Relaxed structures: P42/n Ag4SiO4(111) on R-3m CaCN2(01-12)

1 cell of Ag4SiO4(111) on 4 of CaCN2(01-12), with [10-1] along [4-1-3-1]; the film is strained by +4.5% and +2.9% in the plane and −4.3% along its normal. The learned potential PET-MAD placed the film on the substrate, for up to three pairs of terminations. DFT then relaxed up to 6 Å on each side of the interface, with the rest of the substrate held and the rest of the film rigid, and the same atoms of each slab alone.

The interface (56 Ag, 28 C, 28 Ca, 56 N, 56 O and 14 Si atoms), relaxed in r2SCAN+rVV10:
238
Lattice="7.3338 5.3789 0 -7.3338 5.3789 0 0 0 56" pbc="T T F"
N -1.832 1.681 6.597
N 1.835 1.681 6.597
N -1.832 7.06 6.597
N 1.835 7.06 6.597
Ca -3.664 3.148 7.038
Ca 0.003 3.148 7.038
Ca 3.67 3.148 7.038
C -5.498 5.9 6.961
C -1.831 5.9 6.961
C 1.836 5.9 6.961
C 5.503 5.9 6.961
Ca 0.003 8.527 7.038
N -5.497 4.724 7.351
N -1.83 4.724 7.351
N 1.837 4.724 7.351
N 5.503 4.724 7.351
N -3.667 2.965 9.439
N 0 2.965 9.439
N 3.667 2.966 9.439
N 0 8.344 9.439
C 0 1.831 9.899
Ca -5.499 4.524 9.858
Ca -1.832 4.524 9.858
Ca 1.835 4.524 9.858
Ca 5.502 4.524 9.858
C -3.667 7.209 9.899
C 0 7.209 9.899
C 3.667 7.209 9.899
N 0.001 0.696 10.361
N -3.666 6.075 10.361
N 0.001 6.075 10.361
N 3.667 6.075 10.361
N -5.5 4.2 12.319
N -1.833 4.2 12.319
N 1.833 4.2 12.319
N 5.5 4.2 12.319
Ca 0 0.379 12.803
C -1.833 3.069 12.803
C 1.833 3.069 12.803
Ca -3.667 5.758 12.803
Ca 0 5.758 12.803
Ca 3.667 5.758 12.803
C -1.834 8.448 12.803
C 1.833 8.448 12.803
N -1.833 1.938 13.287
N 1.833 1.938 13.287
N -1.834 7.317 13.287
N 1.833 7.317 13.287
N 0 0.071 15.238
N -3.667 5.449 15.238
N 0 5.449 15.238
N 3.667 5.449 15.238
Ca -1.834 1.629 15.722
Ca 1.833 1.629 15.722
C -3.667 4.319 15.722
C 0 4.319 15.722
C 3.667 4.319 15.722
Ca -1.834 7.008 15.722
Ca 1.833 7.008 15.722
C 0 9.697 15.722
N -3.667 3.188 16.206
N 0 3.188 16.206
N 3.667 3.188 16.206
N 0 8.567 16.206
N -5.5 6.699 18.157
N -1.833 6.699 18.157
N 1.833 6.699 18.157
N 5.5 6.699 18.157
Ca -3.667 2.879 18.642
Ca 0 2.879 18.642
Ca 3.667 2.879 18.642
C -5.5 5.568 18.642
C -1.834 5.568 18.642
C 1.833 5.569 18.642
C 5.5 5.569 18.642
Ca 0 8.258 18.642
N -5.5 4.438 19.126
N -1.834 4.438 19.126
N 1.833 4.438 19.126
N 5.5 4.438 19.126
N -0.025 2.579 21.074
N -3.654 7.951 21.092
N 0.012 7.99 21.079
N 3.652 7.956 21.082
C 0.033 1.438 21.525
Ca 5.506 4.197 21.549
C 3.602 6.801 21.501
C 0.006 6.853 21.535
Ca -1.848 4.142 21.555
Ca 1.81 4.093 21.569
Ca -5.468 4.153 21.583
C -3.648 6.829 21.594
N 3.554 5.652 21.922
N 0.088 0.303 21.982
N 0 5.715 22.001
N -3.642 5.71 22.101
N -1.98 1.621 23.82
C -1.88 2.815 23.964
N -1.779 9.245 23.952
N 1.781 3.969 24.101
N -1.78 4.052 24.093
N 1.842 9.294 24.122
Ca 3.718 5.386 24.424
Ca 0.018 5.559 24.367
Ca -0.07 0.264 24.474
C 1.828 2.796 24.498
C -1.745 8.16 24.52
Ca -3.604 5.581 24.594
C 1.878 8.175 24.595
N 1.88 1.638 24.873
N 1.91 7.011 25.042
N -1.712 7.07 25.096
O -0.976 1.379 26.398
Ag -2.255 3.031 26.546
O 4.269 5.046 26.719
O -3.614 4.687 26.841
O -0.513 9.652 26.887
Ag -5.747 4.274 27.069
Ag 2.221 6.712 27.093
Si 5.757 5.493 27.234
Ag -1.016 7.624 27.482
Ag 3.561 3.169 27.571
Si -3.339 5.354 28.335
Ag -0.313 3.796 28.352
O -1.745 5.781 28.415
O -4.327 6.64 28.534
Ag 0.773 1.117 28.824
O 5.835 5.907 28.821
O 2.537 6.437 29.143
Ag -2.565 2.299 29.29
O -3.644 4.172 29.44
Ag 1.321 8.155 29.592
O 3.378 3.979 29.982
O 0.79 4.684 30.095
Ag -1.764 9.308 30.108
Si 2.332 5.216 30.222
O 0.379 9.905 30.289
Ag -1.149 6.366 30.412
Ag 0.072 2.896 31.047
Ag -4.392 7.523 30.976
Ag -3.074 4.09 31.503
O 2.659 5.854 31.703
Si -6.691 5.172 31.767
O -5.156 5.745 31.876
Ag 4.785 6.361 31.914
O -0.386 1.04 32.049
Ag 1.646 7.569 32.435
O -0.703 6.471 32.488
O 0.436 9.314 32.829
Ag -1.918 8.213 32.874
O 0.116 3.985 33.268
Ag 2.285 4.032 33.395
O -2.446 4.664 33.438
O 4.409 4.55 33.615
Si -0.911 5.235 33.55
Ag -4.511 6.326 33.806
Ag -0.323 2.177 34.348
Ag -3.219 2.853 34.296
Ag 1.001 9.469 34.838
O -0.599 5.854 35.037
Si 4.719 5.172 35.101
O 6.254 5.745 35.21
Ag 1.526 6.36 35.249
O 3.689 6.419 35.383
O -3.961 6.471 35.823
Ag -1.612 7.569 35.769
Ag 2.158 2.834 36.209
O 4.512 3.935 36.164
O -3.143 3.985 36.603
Ag -0.973 4.031 36.73
O -5.704 4.664 36.772
O 1.15 4.55 36.949
Si -4.169 5.235 36.885
Ag -0.435 0.948 37.14
Ag 0.857 8.232 37.63
Ag 3.753 7.556 37.682
Ag 5.077 4.09 38.172
Si 1.461 5.172 38.436
O -3.857 5.854 38.372
O 2.995 5.745 38.545
Ag -1.732 6.36 38.584
O 0.431 6.419 38.718
Ag 2.464 2.19 39.104
O 0.114 1.092 39.157
Ag -1.101 2.834 39.544
O 1.254 3.935 39.498
O 0.933 9.364 39.937
Ag -4.231 4.031 40.065
O 5.705 4.664 40.107
Si -0.094 10.614 40.219
O -2.108 4.55 40.284
Ag 3.64 6.327 40.475
Ag 0.494 7.556 41.017
Ag -2.401 8.232 40.965
Ag 1.819 4.09 41.507
O 0.218 0.475 41.706
Si -1.798 5.172 41.77
O -0.263 5.745 41.88
Ag -4.99 6.36 41.918
O -2.827 6.419 42.052
Ag -0.795 2.19 42.438
O 4.19 6.471 42.492
O -2.005 3.935 42.833
Ag 2.975 8.213 42.878
O 5.008 3.985 43.272
O 2.447 4.664 43.441
Ag -0.156 9.41 43.399
O -5.366 4.55 43.618
Si 3.982 5.235 43.554
Ag 0.382 6.327 43.809
Ag -2.833 7.552 44.296
Ag 1.68 2.885 44.378
Ag -1.582 4.113 44.912
O 4.255 5.876 45.029
Si -5.032 5.182 45.102
Ag -0.927 0.927 45.231
O -3.514 5.775 45.245
O 1.232 1.022 45.355
Ag 3.234 7.576 45.708
O 0.775 6.355 45.887
Ag -0.268 8.261 46.129
O -5.173 3.945 46.168
Ag 3.746 4.008 46.618
O 1.526 3.92 46.842
O 5.914 4.544 46.818
O -1.061 4.675 46.958
Si 0.516 5.197 47.03
Ag -2.431 6.709 47.014
Ag -1.818 2.758 47.601
Ag 0.908 2.055 47.731
Ag 1.513 9.475 48.224
Si 6.003 5.069 48.405
O 0.756 5.934 48.488
Ag 2.853 6.242 48.488
O 4.924 6.32 48.545
O 0.141 0.343 48.724
Ag -0.489 7.561 48.93
O -1.67 9.164 49.334

The strained slab of P42/n Ag4SiO4(111) alone (56 Ag, 56 O and 14 Si atoms), relaxed in r2SCAN+rVV10:
126
Lattice="7.3338 5.3789 0 -7.3338 5.3789 0 0 0 38.4" pbc="T T F"
O -0.943 1.209 7.498
Ag -2.124 2.816 7.95
O 4.62 4.59 8.039
O -0.183 9.443 8.336
Ag -5.46 4.177 8.362
O -3.37 4.46 8.393
Si 6.058 5.304 8.421
Ag 3.212 5.893 8.882
Ag 3.787 2.927 9.105
Ag -0.814 7.638 9.273
Ag -0.219 3.712 9.838
Si -3.166 5.199 9.848
O -1.6 5.74 9.94
O 6.066 5.835 10.011
O -4.197 6.464 10.038
Ag 0.913 0.999 10.245
Ag -2.383 2.137 10.747
O 2.393 6.483 10.705
O -3.436 4.038 10.99
Ag 1.392 8.27 11.142
O 3.371 4.036 11.489
Ag 5.549 4.087 11.598
O 0.776 4.652 11.667
Si 2.295 5.244 11.785
O 0.364 9.949 11.844
Ag -1.116 6.333 11.97
Ag -4.373 7.538 12.475
Ag 0.091 2.868 12.571
Ag -3.075 4.115 13.059
Si -6.692 5.197 13.322
O 2.658 5.878 13.258
O -5.157 5.77 13.431
Ag 4.784 6.385 13.47
O -0.387 1.065 13.604
O -0.704 6.496 14.044
Ag 1.645 7.594 13.99
Ag -1.919 8.238 14.43
O 0.435 9.339 14.385
O 0.114 4.01 14.824
Ag 2.284 4.056 14.951
O -2.447 4.689 14.993
Si -0.912 5.26 15.106
O 4.407 4.575 15.17
Ag -4.512 6.351 15.361
Ag -0.324 2.202 15.903
Ag -3.22 2.878 15.851
Ag 1 9.494 16.393
O -0.6 5.878 16.593
Si 4.718 5.197 16.657
O 6.252 5.77 16.766
Ag 1.525 6.385 16.805
O 3.688 6.444 16.939
Ag -1.613 7.594 17.325
O -3.962 6.496 17.378
O 4.511 3.96 17.72
Ag 2.157 2.859 17.765
O -3.144 4.01 18.159
Ag -0.974 4.056 18.286
O -5.706 4.689 18.328
Si -4.17 5.26 18.441
O 1.149 4.575 18.505
Ag -0.436 0.972 18.696
Ag 3.751 7.58 19.238
Ag 0.856 8.257 19.186
Ag 5.076 4.115 19.728
O -3.859 5.878 19.927
Si 1.459 5.197 19.991
O 2.994 5.77 20.101
Ag -1.733 6.385 20.139
O 0.43 6.444 20.273
O 0.113 1.117 20.713
Ag 2.462 2.215 20.659
Ag -1.102 2.859 21.099
O 1.252 3.96 21.054
O 0.932 9.389 21.493
Ag -4.232 4.056 21.62
O 5.704 4.689 21.662
O -2.109 4.575 21.84
Si -0.095 10.638 21.775
Ag 3.639 6.351 22.03
Ag -2.403 8.257 22.52
Ag 0.493 7.58 22.573
Ag 1.817 4.115 23.062
O 0.217 0.5 23.262
Si -1.799 5.197 23.326
O -0.264 5.77 23.435
Ag -4.991 6.385 23.474
O -2.828 6.444 23.608
Ag -0.796 2.215 23.994
O 4.189 6.496 24.047
O -2.006 3.96 24.389
Ag 2.974 8.238 24.434
O 5.007 4.01 24.828
O 2.445 4.689 24.997
Ag -0.157 9.435 24.955
Si 3.981 5.26 25.11
O -5.367 4.575 25.174
Ag 0.381 6.351 25.365
Ag 1.679 2.91 25.934
Ag -2.834 7.576 25.852
Ag -1.583 4.138 26.468
O 4.253 5.901 26.584
Si -5.033 5.207 26.657
Ag -0.929 0.952 26.787
O -3.515 5.8 26.801
O 1.231 1.047 26.911
Ag 3.233 7.601 27.264
O 0.774 6.38 27.442
O -5.174 3.97 27.723
Ag -0.269 8.285 27.685
Ag 3.745 4.033 28.174
O 1.525 3.945 28.398
O 5.913 4.569 28.373
O -1.062 4.7 28.514
Si 0.515 5.222 28.586
Ag -2.432 6.734 28.57
Ag -1.819 2.783 29.157
Ag 0.907 2.08 29.286
Ag 1.511 9.5 29.779
Si 6.001 5.094 29.961
O 0.755 5.959 30.043
Ag 2.852 6.267 30.044
O 4.923 6.345 30.101
O 0.14 0.368 30.279
Ag -0.491 7.586 30.485
O -1.671 9.189 30.889
